Relaxed point defects in Ba6PtTi5O18 (P3m1)

Each is one defect in a periodic cell, named by the atoms that it adds and removes. Nearby atoms may have rearranged, and its site needn't be the most stable one. Unless it was free, the lattice is the bulk crystal's, which may come from another functional.

Ti in place of one O atom (Ba18O53Pt3Ti16, charge -2), loosely relaxed in r2SCAN:
90
Lattice="8.5973 4.9637 0 0 9.9273 0 0 0 14.0911" pbc="T T T"
Ba 5.671 9.955 0.01
Ti 5.666 6.659 0.841
Ti 8.519 11.604 0.839
Ti 2.778 1.695 0.869
Ba 5.728 3.326 2.195
O 1.277 5.858 2.224
O 7.02 5.883 2.227
Ba 2.844 8.263 2.192
Ba 8.563 8.287 2.195
O 4.16 10.827 2.249
O 1.563 0.913 2.283
O 2.856 3.147 2.281
O 4.433 5.884 2.264
O 5.734 8.111 2.274
O 7.302 10.827 2.273
O 8.584 13.065 2.263
Ti 2.914 11.554 3.444
Ti 0.051 6.604 3.526
Ti 5.763 6.587 3.528
Ba 2.906 4.965 4.331
Ba 0.015 9.892 4.33
Ba 5.784 9.897 4.318
O 1.396 2.501 4.541
O 2.906 9.825 4.527
O 4.409 12.417 4.523
O 0.027 4.93 4.637
O 5.833 4.942 4.574
O 1.503 7.356 4.566
O 4.327 7.387 4.628
O 7.204 7.429 4.632
O 7.229 12.41 4.626
Ti 0.049 3.278 5.665
Ti 2.923 8.235 5.686
Ti 5.806 13.209 5.686
Ba 2.898 11.57 6.497
O 4.378 4.193 6.707
O 1.408 8.982 6.693
O 4.281 9.04 6.803
O 7.163 9.084 6.84
O 5.774 11.608 6.801
O 0.107 1.652 6.853
O 1.478 4.032 6.86
O 2.897 6.524 6.888
O 7.25 14.069 6.888
Ba 0.05 6.578 6.983
Ba 5.787 6.588 6.985
Ti 2.948 4.839 7.828
Ti 0.154 9.915 7.832
Ti 5.742 9.919 7.802
O 2.047 10.43 8.725
O 3.437 2.907 8.756
O 1.5 5.555 9.121
O 7.397 5.837 9.118
O 4.177 5.542 9.212
O 0.143 8.488 9.213
O 5.573 8.493 9.204
O 6.894 10.761 9.201
Ti 3.587 11.139 9.24
Ba 5.994 3.501 9.296
Ba 2.82 7.931 9.296
Ba 8.527 8.305 9.289
Pt 0.092 0.156 10.5
Pt 2.77 4.797 10.503
Pt 5.463 10.077 10.477
Ba 5.665 6.645 11.483
Ba 8.537 11.618 11.482
O 8.54 6.704 11.746
O 7.19 9.078 11.742
O 5.576 11.632 11.741
O 6.942 4.039 11.844
O 1.323 4.145 11.753
O 4.187 4.112 11.783
O 2.857 6.86 11.837
O 1.395 9.2 11.777
O 4.169 9.226 11.753
Ba 2.674 1.77 11.917
Ti 5.598 3.343 12.766
Ti 8.474 8.336 12.755
Ti 2.762 8.366 12.763
O 5.629 5.001 13.992
O 1.341 7.5 13.986
O 4.269 7.521 14.024
O 7.103 7.47 13.972
O 8.534 9.958 13.973
O 7.078 12.393 14.022
O 1.355 2.522 14.063
O 4.215 2.499 14.062
Ba 8.484 4.972 14.088
Ba 2.797 5.05 14.086
O 2.794 9.978 14.062

Ti in place of one O atom (Ba18O53Pt3Ti16, charge -1, atomic moments summing to 0.8 μB), relaxed in r2SCAN:
90
Lattice="8.5973 4.9637 0 0 9.9273 0 0 0 14.0911" pbc="T T T"
Ti 5.666 6.66 0.816
Ti 8.519 11.603 0.817
Ti 2.773 1.696 0.859
Ba 5.723 3.327 2.185
O 1.278 5.86 2.245
O 7.02 5.883 2.248
Ba 2.841 8.267 2.183
Ba 8.568 8.285 2.183
O 4.173 10.821 2.249
O 1.573 0.907 2.283
O 2.863 3.141 2.282
O 4.431 5.894 2.284
O 5.732 8.11 2.284
O 7.304 10.828 2.283
O 8.573 13.063 2.284
Ti 2.936 11.544 3.428
Ti 0.039 6.603 3.501
Ti 5.759 6.598 3.5
Ba 2.905 4.966 4.333
Ba 0.016 9.893 4.332
Ba 5.777 9.903 4.306
O 1.404 2.496 4.541
O 2.917 9.825 4.537
O 4.41 12.411 4.532
O 0.026 4.923 4.65
O 5.828 4.922 4.59
O 1.519 7.373 4.584
O 7.209 7.437 4.647
O 4.34 7.408 4.671
O 7.215 12.389 4.669
Ti 0.069 3.267 5.623
Ti 2.898 8.229 5.666
Ti 5.795 13.238 5.668
Ba 2.879 11.581 6.498
O 4.386 4.172 6.727
O 1.436 8.989 6.715
O 0.115 1.642 6.852
O 1.492 4.032 6.857
O 2.911 6.528 6.894
O 4.297 9.104 6.874
O 7.211 9.065 6.881
O 5.728 11.569 6.87
O 7.255 14.059 6.889
Ba 0.062 6.591 6.982
Ba 5.782 6.572 6.983
Ti 5.824 9.87 7.731
Ti 2.936 4.853 7.828
Ti 0.137 9.918 7.831
O 3.425 2.904 8.777
O 2.044 10.446 8.75
O 1.505 5.558 9.119
O 7.397 5.83 9.115
O 4.177 5.537 9.22
O 0.149 8.491 9.218
O 5.609 8.484 9.192
O 6.918 10.738 9.192
Ba 5.999 3.497 9.288
Ba 2.827 7.929 9.292
Ba 8.538 8.298 9.287
Ti 3.571 11.15 9.257
Pt 5.471 10.071 10.436
Pt 0.086 0.155 10.502
Pt 2.767 4.799 10.505
Ba 5.66 6.64 11.466
Ba 8.538 11.623 11.466
O 1.307 4.147 11.744
O 8.524 6.71 11.742
O 4.147 9.227 11.701
O 5.553 11.64 11.701
O 4.173 4.118 11.793
O 6.929 4.052 11.842
O 2.825 6.857 11.841
O 7.162 9.092 11.758
O 1.38 9.209 11.79
Ba 2.661 1.775 11.914
Ti 5.588 3.334 12.747
Ti 8.464 8.341 12.742
Ti 2.763 8.377 12.746
O 5.626 5.003 14.003
O 1.339 7.506 14
O 4.273 7.523 14.014
O 7.103 7.469 13.982
O 8.538 9.958 13.981
O 7.078 12.386 14.013
O 1.356 2.518 14.051
O 4.211 2.495 14.054
Ba 8.478 4.969 14.084
Ba 2.795 5.054 14.084
O 2.802 9.983 14.052
Ba 5.665 9.959 14.083

Pt in place of one O atom (Ba18O53Pt4Ti15, charge +2), loosely relaxed in r2SCAN:
90
Lattice="8.5973 4.9637 0 0 9.9273 0 0 0 14.0911" pbc="T T T"
Ti 5.701 6.633 0.737
Ti 2.816 11.52 0.658
Ti 8.576 11.559 0.77
O 1.616 1.026 2.237
O 3.744 2.29 2.224
Ba 5.957 3.498 2.163
O 1.275 5.812 2.245
O 4.435 5.965 2.238
O 6.956 6.102 2.216
O 0.029 8.103 2.247
Ba 2.724 8.138 2.163
Ba 8.473 8.317 2.18
Pt 4.716 10.38 2.225
O 7.333 10.852 2.24
O 5.589 8.417 2.329
Ti 5.64 6.769 3.515
Ti 8.545 11.556 3.489
Ti 2.743 11.48 3.689
Ba 2.858 4.99 4.398
Ba 8.513 4.983 4.362
O 1.428 2.573 4.521
O 5.697 4.99 4.595
O 1.452 7.456 4.636
O 4.265 7.485 4.646
O 7.171 7.491 4.64
O 7.126 12.449 4.614
O 4.261 2.501 4.747
O 2.788 9.92 4.679
O 8.588 9.931 4.655
Ba 5.82 9.942 4.767
Ti 5.68 3.361 5.633
Ti 2.781 8.225 5.712
Ti 8.558 8.305 5.72
O 0.057 1.659 6.823
O 1.465 4.13 6.844
O 7.181 4.177 6.848
O 4.326 4.177 6.887
O 2.862 6.624 6.86
O 1.446 9.075 6.886
O 4.315 9.114 6.911
O 7.226 9.076 6.928
O 5.76 11.594 6.935
Ba 5.725 6.628 7.045
Ba 2.87 1.662 7.095
Ba 8.581 11.599 7.05
Ti 2.868 4.958 7.816
Ti 8.588 4.972 7.8
Ti 5.711 9.95 7.881
Ba 0.018 3.305 9.239
Ba 5.754 3.334 9.224
O 2.88 3.461 9.221
O 1.56 5.71 9.222
O 4.165 5.732 9.232
O 7.315 5.738 9.215
Ba 2.859 8.265 9.241
O 5.736 8.406 9.245
O 1.314 10.68 9.233
O 4.433 10.687 9.245
O 8.589 13.4 9.223
O 7.061 10.678 9.251
Pt 2.871 4.963 10.534
Pt 0.007 9.93 10.54
Pt 5.747 9.918 10.529
Ba 2.876 11.58 11.349
Ba 0.015 6.63 11.381
Ba 5.743 6.603 11.371
O 7.246 9.051 11.62
O 5.769 11.646 11.636
O 0.046 1.67 11.743
O 1.431 4.095 11.711
O 4.359 4.15 11.668
O 7.14 4.133 11.715
O 2.866 6.63 11.705
O 1.451 9.05 11.68
O 4.247 9.063 11.652
Ti 0.021 3.301 12.701
Ti 2.848 8.249 12.698
Ti 5.714 13.225 12.69
Ba 5.806 9.901 13.722
O 4.233 2.476 13.793
O 5.711 5.008 13.949
O 1.414 7.428 13.929
O 4.264 7.483 13.939
O 7.135 7.48 13.919
O 2.793 9.909 13.875
O 8.579 9.931 13.913
O 1.406 2.563 14.031
Ba 2.864 4.989 13.992
Ba 8.573 4.956 14.036
O 7.137 12.417 13.953

Pt in place of one O atom (Ba18O53Pt4Ti15, charge +4), loosely relaxed in r2SCAN:
90
Lattice="8.5973 4.9637 0 0 9.9273 0 0 0 14.0911" pbc="T T T"
O 1.367 2.526 0.093
Ti 2.89 11.575 0.585
Ti 5.681 6.662 0.734
Ti 8.54 11.608 0.734
O 3.689 2.507 2.231
Ba 5.957 3.572 2.165
O 0.997 5.783 2.238
O 4.465 5.962 2.247
O 6.958 6.181 2.237
Ba 2.754 7.951 2.159
Ba 8.33 8.432 2.177
O 5.458 8.558 2.23
O 2.539 10.45 2.23
Pt 4.722 10.513 2.205
O 6.781 10.853 2.228
O 8.533 13.013 2.245
Ti 5.665 6.628 3.614
Ti 8.563 11.644 3.616
Ti 2.895 11.57 3.832
O 1.374 2.521 4.33
Ba 2.841 4.967 4.42
Ba 8.584 4.991 4.415
O 5.714 5.035 4.595
O 1.368 7.435 4.592
O 4.221 7.486 4.633
O 7.095 12.465 4.634
O 7.142 7.498 4.655
O 8.549 9.931 4.654
O 4.246 2.502 4.798
Ba 5.825 9.881 4.769
O 2.829 9.97 4.799
Ti 8.555 8.302 5.731
Ti 2.891 8.264 5.777
Ti 5.755 13.232 5.773
O 0.072 1.644 6.785
O 1.483 4.087 6.788
O 7.164 4.163 6.841
O 2.846 6.611 6.841
O 4.341 4.176 6.884
O 1.424 9.05 6.882
O 4.3 9.063 6.917
O 7.228 9.068 6.93
O 5.769 11.606 6.916
Ba 0.025 6.623 7.09
Ba 5.741 6.602 7.091
Ba 2.883 11.579 7.173
Ti 2.875 4.948 7.82
Ti 0.02 9.933 7.817
Ti 5.749 9.924 7.908
O 2.881 3.46 9.214
O 1.55 5.685 9.204
O 4.146 5.729 9.219
O 7.319 5.748 9.202
O 5.747 8.41 9.225
O 1.314 10.672 9.213
O 4.443 10.677 9.225
O 7.058 10.679 9.226
O 8.578 13.406 9.216
Ba 0.033 3.295 9.258
Ba 5.754 3.344 9.261
Ba 2.85 8.241 9.261
Pt 0.007 0.011 10.533
Pt 2.863 4.959 10.534
Pt 5.751 9.92 10.514
Ba 2.886 11.579 11.321
Ba 0.024 6.626 11.375
Ba 5.736 6.601 11.376
O 4.258 9.036 11.607
O 7.257 9.05 11.601
O 5.773 11.655 11.608
O 0.067 1.674 11.749
O 1.452 4.074 11.749
O 4.361 4.168 11.662
O 7.149 4.157 11.698
O 2.843 6.629 11.699
O 1.44 9.039 11.662
Ti 5.74 3.319 12.668
Ti 2.863 8.272 12.669
Ti 8.595 8.277 12.71
Ba 5.799 9.892 13.679
O 4.254 2.5 13.759
O 2.835 9.967 13.76
O 5.716 5.041 13.942
O 1.361 7.428 13.942
O 4.229 7.472 13.917
O 7.119 7.493 13.9
O 8.538 9.949 13.9
O 7.112 12.463 13.917
Ba 2.853 4.978 13.968
Ba 8.589 4.975 13.973

Pt in place of one O atom (Ba18O53Pt4Ti15, charge -2), loosely relaxed in r2SCAN:
90
Lattice="8.5973 4.9637 0 0 9.9273 0 0 0 14.0911" pbc="T T T"
Ba 8.572 4.995 0.045
Ba 5.729 9.967 0.015
Ti 2.854 1.752 0.83
Ti 5.702 6.656 0.82
Ti 8.593 11.617 0.816
O 1.567 0.938 2.231
O 2.88 3.162 2.226
Ba 5.731 3.336 2.183
O 1.282 5.885 2.239
O 4.449 5.89 2.23
Ba 2.864 8.27 2.197
Ba 8.59 8.306 2.181
O 4.179 10.858 2.228
O 7.303 10.864 2.239
O 7.033 5.885 2.251
O 0.001 8.126 2.267
O 5.745 8.115 2.271
Ti 2.884 11.5 3.439
Ti 5.777 6.607 3.513
Ti 8.583 11.604 3.508
Ba 2.882 4.945 4.322
Ba 5.746 9.908 4.325
Ba 8.593 14.872 4.335
O 1.368 2.502 4.532
O 2.865 9.877 4.476
O 5.772 4.933 4.578
O 1.452 7.416 4.624
O 4.285 7.414 4.614
O 7.149 7.436 4.628
O 8.541 9.895 4.572
O 4.349 12.417 4.555
O 7.19 12.423 4.6
Ti 0.045 3.342 5.633
Ti 2.905 8.111 5.719
Ti 5.72 13.226 5.675
Ba 2.821 11.469 6.564
O 1.389 4.177 6.715
O 0.029 1.649 6.847
O 4.371 4.143 6.761
O 2.888 6.645 6.85
O 4.312 9.096 6.814
O 5.798 11.567 6.781
O 1.451 9.091 6.858
O 7.169 9.075 6.872
O 7.206 14.068 6.869
Ba 0.044 6.593 7.016
Ba 5.72 6.584 7.015
Ti 0.056 9.948 7.794
Ti 5.767 9.918 7.782
Ti 2.878 4.672 7.948
O 2.791 2.965 8.607
O 1.542 5.548 9.164
O 4.182 5.565 9.172
O 7.305 5.757 9.223
O 5.627 8.452 9.21
O 7.009 10.673 9.194
Pt 3.935 11.245 9.217
O 1.277 0.739 9.26
Ba 5.915 3.434 9.253
Ba 2.832 8.17 9.272
Ba 8.592 8.23 9.253
O 0.035 8.413 9.262
Pt 2.866 4.833 10.536
Pt 5.659 9.981 10.524
Pt 8.582 4.981 10.567
Ba 0.044 6.59 11.431
Ba 5.668 6.658 11.443
O 4.348 4.11 11.734
O 7.133 4.146 11.745
O 8.563 6.647 11.744
O 7.243 9.05 11.734
O 5.799 11.625 11.748
Ba 2.741 1.714 11.753
O 1.395 4.106 11.752
O 1.415 9.155 11.764
O 4.262 9.191 11.769
O 2.875 6.86 11.861
Ti 5.735 3.325 12.726
Ti 8.551 8.309 12.748
Ti 2.852 8.377 12.766
O 1.411 2.537 14.017
O 4.305 2.529 13.968
O 5.718 5.014 13.955
O 1.409 7.513 14.016
O 4.31 7.529 14.016
O 7.162 7.483 13.992
O 2.852 10.01 14.035
O 8.587 9.97 13.952
O 7.158 12.455 13.994
Ba 2.858 5.044 14.068

Pt in place of one O atom (Ba18O53Pt4Ti15, charge +3, atomic moments summing to 0.9 μB), loosely relaxed in r2SCAN:
90
Lattice="8.5973 4.9637 0 0 9.9273 0 0 0 14.0911" pbc="T T T"
Ti 5.707 6.659 0.743
Ti 2.833 11.539 0.654
Ti 8.573 11.581 0.754
Ba 5.942 3.541 2.157
O 1.147 5.798 2.242
O 4.416 5.97 2.247
O 6.954 6.087 2.222
Ba 2.726 8.138 2.176
Ba 8.468 8.317 2.188
Pt 4.925 10.326 2.218
O 1.721 10.911 2.228
O 3.854 12.097 2.222
O 8.578 13.027 2.243
O 5.653 8.363 2.288
O 7.131 10.821 2.275
Ti 5.64 6.712 3.538
Ti 8.511 11.563 3.542
Ti 2.777 11.502 3.724
Ba 2.831 4.984 4.409
Ba 8.529 4.988 4.362
O 1.429 2.563 4.5
O 5.696 4.996 4.597
O 1.415 7.448 4.613
O 4.251 7.485 4.634
O 2.827 9.918 4.642
O 7.112 12.447 4.619
O 4.252 2.502 4.746
O 7.167 7.481 4.652
O 8.569 9.933 4.665
Ba 5.792 9.902 4.807
Ti 5.677 3.354 5.657
Ti 2.782 8.215 5.724
Ti 8.542 8.292 5.737
O 0.058 1.657 6.819
O 1.465 4.126 6.839
O 7.176 4.174 6.843
O 2.849 6.625 6.837
O 4.321 4.179 6.88
O 1.442 9.082 6.858
O 4.296 9.102 6.921
O 7.222 9.068 6.935
O 5.75 11.594 6.932
Ba 2.862 1.661 7.115
Ba 5.722 6.621 7.068
Ba 8.578 11.598 7.074
Ti 2.86 4.951 7.822
Ti 8.586 4.971 7.802
Ti 5.698 9.948 7.897
Ba 0.022 3.303 9.245
Ba 5.757 3.346 9.232
O 2.884 3.472 9.221
O 1.559 5.713 9.215
O 4.16 5.742 9.222
O 7.322 5.739 9.211
Ba 2.851 8.267 9.243
O 5.734 8.411 9.243
O 1.318 10.681 9.225
O 4.428 10.693 9.243
O 7.057 10.684 9.241
O 8.596 13.407 9.221
Pt 0.013 0.011 10.54
Pt 2.872 4.975 10.531
Pt 5.747 9.928 10.522
Ba 2.88 1.668 11.348
Ba 0.014 6.644 11.377
Ba 5.753 6.606 11.372
O 4.243 9.065 11.633
O 7.257 9.055 11.597
O 5.769 11.667 11.615
O 0.056 1.681 11.737
O 1.438 4.107 11.714
O 7.147 4.147 11.715
O 4.361 4.168 11.666
O 2.859 6.645 11.705
O 1.456 9.075 11.7
Ti 0.025 3.314 12.7
Ti 5.719 3.32 12.691
Ti 2.862 8.263 12.692
Ba 5.811 9.908 13.652
O 4.24 2.495 13.792
O 5.712 5.026 13.943
O 1.397 7.431 13.941
O 4.257 7.49 13.94
O 7.138 7.484 13.908
O 2.843 9.915 13.906
O 8.564 9.94 13.908
O 7.13 12.429 13.948
O 1.417 2.566 14.037
Ba 2.866 4.997 13.98
Ba 8.584 4.976 14.031

Pt in place of one O atom (Ba18O53Pt4Ti15, charge -1, atomic moments summing to 1 μB), loosely relaxed in r2SCAN:
90
Lattice="8.5973 4.9637 0 0 9.9273 0 0 0 14.0911" pbc="T T T"
Ba 8.578 4.966 0.039
Ba 5.719 9.937 0.013
Ti 2.855 1.708 0.841
Ti 5.703 6.626 0.804
Ti 8.592 11.594 0.801
O 1.576 0.915 2.248
O 2.878 3.141 2.226
Ba 5.731 3.322 2.176
O 1.281 5.879 2.237
O 4.448 5.882 2.23
O 7.028 5.88 2.248
O 0.008 8.117 2.25
Ba 2.866 8.264 2.187
Ba 8.589 8.29 2.175
O 4.169 10.841 2.244
O 7.308 10.856 2.24
O 5.732 8.105 2.253
Ti 5.769 6.608 3.495
Ti 2.882 11.511 3.465
Ti 8.59 11.606 3.49
Ba 2.88 4.953 4.302
Ba 5.743 9.916 4.325
Ba 8.596 14.879 4.336
O 1.376 2.515 4.549
O 2.866 9.905 4.539
O 5.759 4.949 4.588
O 1.457 7.439 4.619
O 4.282 7.438 4.616
O 7.16 7.457 4.619
O 8.56 9.913 4.589
O 4.342 12.431 4.575
O 7.178 12.439 4.596
Ti 0.027 3.346 5.62
Ti 2.901 8.163 5.696
Ti 5.737 13.231 5.66
Ba 2.813 1.625 6.653
O 1.417 4.174 6.753
O 4.337 4.16 6.783
O 4.305 9.117 6.824
O 5.789 11.598 6.794
O 0.025 1.674 6.85
O 7.2 4.165 6.862
O 2.884 6.639 6.855
O 1.454 9.11 6.853
O 7.17 9.106 6.866
Ba 0.027 6.619 7.008
Ba 5.739 6.615 7.001
Ti 0.059 0.034 7.79
Ti 5.763 9.937 7.782
Ti 2.885 4.825 7.851
O 2.837 3.17 8.865
Ba 0.003 3.288 9.247
Ba 5.91 3.466 9.231
O 1.552 5.6 9.179
O 4.176 5.628 9.189
O 7.321 5.772 9.231
O 0.033 8.426 9.237
O 5.638 8.462 9.191
O 6.996 10.687 9.208
O 1.286 0.756 9.255
Ba 2.836 8.214 9.255
Pt 3.946 11.298 9.269
Pt 2.868 4.86 10.539
Pt 5.654 9.963 10.526
Pt 8.592 4.971 10.561
Ba 0.01 6.581 11.414
Ba 5.699 6.645 11.428
O 1.406 4.081 11.742
O 4.342 4.093 11.726
O 7.245 9.027 11.726
O 1.426 9.095 11.744
O 4.249 9.118 11.743
O 7.136 14.046 11.732
Ba 2.73 1.665 11.783
O 8.572 6.623 11.759
O 2.861 6.74 11.752
O 5.781 11.596 11.768
Ti 2.852 8.291 12.742
Ti 8.546 8.284 12.748
Ti 5.736 13.223 12.719
O 1.412 2.503 14.026
O 4.299 2.498 13.976
O 5.724 4.984 13.96
O 1.426 7.46 13.979
O 4.29 7.471 13.974
O 7.155 7.463 13.982
O 2.851 9.95 14.008
O 8.583 9.942 13.954
O 7.159 12.432 13.985
Ba 2.856 4.994 14.084

Pt in place of one Ba atom (Ba17O54Pt4Ti15, charge +2), loosely relaxed in r2SCAN:
90
Lattice="8.5973 4.9637 0 0 9.9273 0 0 0 14.0911" pbc="T T T"
Ba 2.832 4.964 0
Ba 5.786 9.906 0.019
O 1.129 2.443 0.167
Ti 5.754 6.664 0.755
Ti 2.951 11.536 0.767
Ti 8.588 11.552 0.759
Pt 0.609 2.513 2.179
O 2.537 3.118 2.201
O 4.705 5.777 2.247
O 1.301 5.934 2.234
O 7.384 6.34 2.213
Ba 2.825 8.235 2.18
O 1.518 10.763 2.203
O 7.303 10.866 2.236
O 4.09 10.959 2.224
Ba 5.798 13.256 2.174
O 5.564 8.169 2.252
O 8.554 13.095 2.265
Ti 8.578 11.55 3.428
Ti 5.743 6.807 3.495
Ti 2.936 11.545 3.645
O 1.12 2.453 4.23
Ba 2.851 4.995 4.3
Ba 5.767 9.964 4.349
Ba 8.551 14.852 4.395
O 4.18 2.548 4.597
O 5.771 4.943 4.61
O 1.455 7.488 4.628
O 4.257 7.456 4.572
O 2.844 9.981 4.603
O 7.079 12.415 4.615
O 7.054 7.519 4.743
O 8.577 9.957 4.68
Ti 8.493 8.357 5.645
Ti 5.805 3.405 5.669
Ti 2.822 8.196 5.702
O 0.054 1.632 6.817
O 1.499 4.061 6.764
O 2.862 6.619 6.841
O 4.32 9.087 6.846
O 4.318 4.148 6.865
O 1.47 9.094 6.861
O 7.213 9.11 6.899
O 5.708 11.567 6.857
O 7.172 14.051 6.857
Ba 5.727 6.631 7.042
Ba 8.588 11.588 7.029
Ba 2.892 11.563 7.102
Ti 0.031 0.031 7.801
Ti 2.867 4.915 7.787
Ti 5.711 9.946 7.803
Ba 0.002 3.307 9.241
O 2.876 3.443 9.221
O 1.555 5.665 9.213
O 4.144 5.704 9.22
O 7.323 5.718 9.21
Ba 2.874 8.24 9.243
O 0.018 8.425 9.222
O 5.736 8.423 9.238
O 1.317 10.677 9.226
O 4.418 10.667 9.236
O 7.019 10.693 9.234
Ba 5.756 13.243 9.231
Pt 2.865 4.937 10.547
Pt 0.02 9.923 10.538
Pt 5.731 9.927 10.547
Ba 0.013 6.603 11.385
Ba 5.739 6.611 11.385
Ba 2.89 11.559 11.374
O 7.241 9.106 11.645
O 0.049 1.683 11.732
O 4.358 4.134 11.706
O 2.862 6.627 11.71
O 4.288 9.047 11.726
O 1.489 9.071 11.69
O 5.721 11.621 11.724
O 7.152 14.03 11.689
O 1.468 4.038 11.791
Ti 2.876 8.234 12.704
Ti 8.533 8.281 12.74
Ti 5.762 13.249 12.698
O 7.04 7.506 13.798
O 4.215 2.538 13.949
O 1.415 7.461 13.945
O 2.859 9.953 13.944
O 8.579 9.968 13.889
O 5.785 4.984 13.972
O 4.243 7.42 13.992
O 7.123 12.413 13.964
Ba 8.573 14.851 14.007

Pt in place of one Ba atom (Ba17O54Pt4Ti15, charge +1, atomic moments summing to 0.9 μB), relaxed in r2SCAN:
90
Lattice="8.5973 4.9637 0 0 9.9273 0 0 0 14.0911" pbc="T T T"
Ba 2.816 4.951 0.013
Ba 5.785 9.911 0.028
O 1.139 2.463 0.157
Ti 5.741 6.665 0.751
Ti 2.922 11.517 0.799
Ti 8.586 11.554 0.763
Pt 0.607 2.554 2.2
O 2.553 3.129 2.21
O 4.679 5.782 2.246
O 1.303 5.957 2.228
O 7.343 6.35 2.223
Ba 2.822 8.224 2.168
O 5.546 8.177 2.246
O 1.674 10.623 2.222
O 7.3 10.865 2.232
O 4.163 10.997 2.225
Ba 5.785 13.254 2.17
O 8.533 13.1 2.263
Ti 8.569 11.551 3.418
Ti 5.759 6.803 3.469
Ti 2.919 11.523 3.607
O 1.146 2.473 4.282
Ba 8.573 4.949 4.348
Ba 2.838 4.974 4.286
Ba 5.768 9.965 4.342
O 4.187 2.546 4.588
O 5.771 4.945 4.602
O 1.453 7.495 4.625
O 4.251 7.457 4.581
O 2.876 9.975 4.638
O 7.083 12.423 4.614
O 7.048 7.52 4.744
O 8.575 9.976 4.69
Ti 8.505 8.351 5.613
Ti 5.788 3.401 5.652
Ti 2.835 8.199 5.681
O 0.045 1.634 6.824
O 1.492 4.066 6.776
O 2.856 6.616 6.847
O 4.317 4.149 6.864
O 1.46 9.095 6.866
O 4.323 9.079 6.861
O 7.213 9.111 6.901
O 5.708 11.567 6.857
O 7.166 14.052 6.854
Ba 5.727 6.632 7.027
Ba 8.585 11.587 7.018
Ba 2.893 11.562 7.073
Ti 0.027 0.026 7.792
Ti 2.863 4.92 7.782
Ti 5.72 9.942 7.799
Ba 0.001 3.304 9.24
O 2.875 3.441 9.221
O 1.553 5.666 9.215
O 4.145 5.707 9.223
O 7.312 5.716 9.215
Ba 2.873 8.247 9.235
O 0.01 8.424 9.225
O 5.74 8.42 9.242
O 1.31 10.677 9.227
O 4.418 10.667 9.238
O 7.023 10.696 9.241
Ba 5.748 13.237 9.23
Pt 2.865 4.936 10.548
Pt 0.013 9.923 10.54
Pt 5.733 9.923 10.549
Ba 0.01 6.602 11.394
Ba 5.737 6.61 11.391
Ba 2.887 11.561 11.381
O 7.242 9.097 11.647
O 0.046 1.678 11.739
O 4.354 4.133 11.708
O 2.854 6.627 11.708
O 4.286 9.037 11.714
O 1.484 9.073 11.688
O 5.716 11.617 11.729
O 7.148 14.028 11.698
O 1.466 4.036 11.784
Ti 2.869 8.238 12.704
Ti 5.755 13.244 12.711
Ti 8.542 8.275 12.753
O 7.036 7.502 13.803
O 1.407 7.472 13.943
O 2.881 9.956 13.912
O 8.575 9.985 13.873
O 4.204 2.534 13.956
O 5.777 4.983 13.976
O 4.239 7.421 13.983
O 7.115 12.418 13.968
Ba 8.584 14.867 14.061

Pt in place of one Ti atom (Ba18O54Pt4Ti14, charge -2), loosely relaxed in r2SCAN:
90
Lattice="8.5973 4.9637 0 0 9.9273 0 0 0 14.0911" pbc="T T T"
Ba 0.003 0.007 0
Ba 5.75 9.918 0.005
Ti 0.001 6.628 0.825
Ti 5.726 6.613 0.824
Ti 2.909 11.56 0.785
O 4.252 10.784 2.081
O 2.921 3.108 2.192
Ba 0.032 3.289 2.213
O 1.309 5.869 2.208
O 4.457 5.861 2.216
O 7.034 5.86 2.21
O 0.02 8.099 2.218
O 5.734 8.084 2.219
Ba 2.89 8.244 2.163
O 1.634 10.806 2.192
O 7.33 10.847 2.22
Ba 5.767 13.233 2.16
Ti 2.957 11.526 3.449
Ti 0.037 6.601 3.528
Ti 5.76 6.596 3.526
Ba 2.875 4.898 4.321
Ba 5.79 9.894 4.342
Ba 0.061 9.953 4.321
O 2.999 9.775 4.514
O 4.499 12.372 4.514
O 5.761 4.921 4.58
O 0.003 5.015 4.555
O 1.485 7.443 4.581
O 7.117 7.416 4.555
O 1.849 2.25 4.656
O 4.307 7.376 4.655
O 7.23 12.435 4.654
Ti 2.888 8.263 5.639
Pt 8.576 8.282 5.649
Ti 5.752 13.224 5.638
O 1.434 4.184 6.837
O 4.271 4.17 6.81
O 8.556 6.589 6.836
O 1.391 9.104 6.807
O 7.133 4.142 6.885
O 2.845 6.644 6.885
O 4.19 9.128 6.904
O 5.655 11.663 6.903
Ba 2.82 1.679 6.996
Ba 5.737 6.685 7.025
Ba 8.54 11.543 7.024
O 6.98 9.205 7.191
Ti 2.847 4.974 7.77
Ti 8.582 4.971 7.77
Ti 5.589 10.009 7.879
O 1.284 0.772 9.213
Ba 5.713 3.349 9.239
O 2.837 3.467 9.211
O 1.526 5.725 9.234
O 4.148 5.727 9.217
O 7.271 5.742 9.233
Ba 2.819 8.274 9.24
Ba 8.526 8.31 9.212
O 8.579 13.397 9.217
O 5.607 8.432 9.337
O 6.969 10.781 9.338
O 4.343 10.733 9.362
Pt 2.845 4.972 10.528
Pt 8.582 4.976 10.529
Pt 5.689 9.953 10.61
Ba 2.833 1.674 11.425
Ba 5.713 6.629 11.429
Ba 8.579 11.594 11.43
O 1.388 4.123 11.694
O 4.326 4.136 11.684
O 7.129 4.133 11.693
O 2.851 6.652 11.695
O 8.588 6.662 11.696
O 1.446 9.079 11.686
O 4.246 9.066 11.737
O 7.192 9.085 11.715
O 5.737 11.645 11.738
Ti 5.727 3.323 12.731
Ti 2.851 8.276 12.732
Ti 8.594 8.273 12.748
O 1.429 2.484 13.943
O 4.304 2.504 13.904
O 5.731 4.957 13.939
O 4.29 7.433 13.945
O 1.44 7.452 13.94
O 2.85 9.913 13.906
O 7.17 12.425 13.945
O 0.005 4.948 13.96
O 7.182 7.45 13.959
Ba 2.862 4.956 14.088
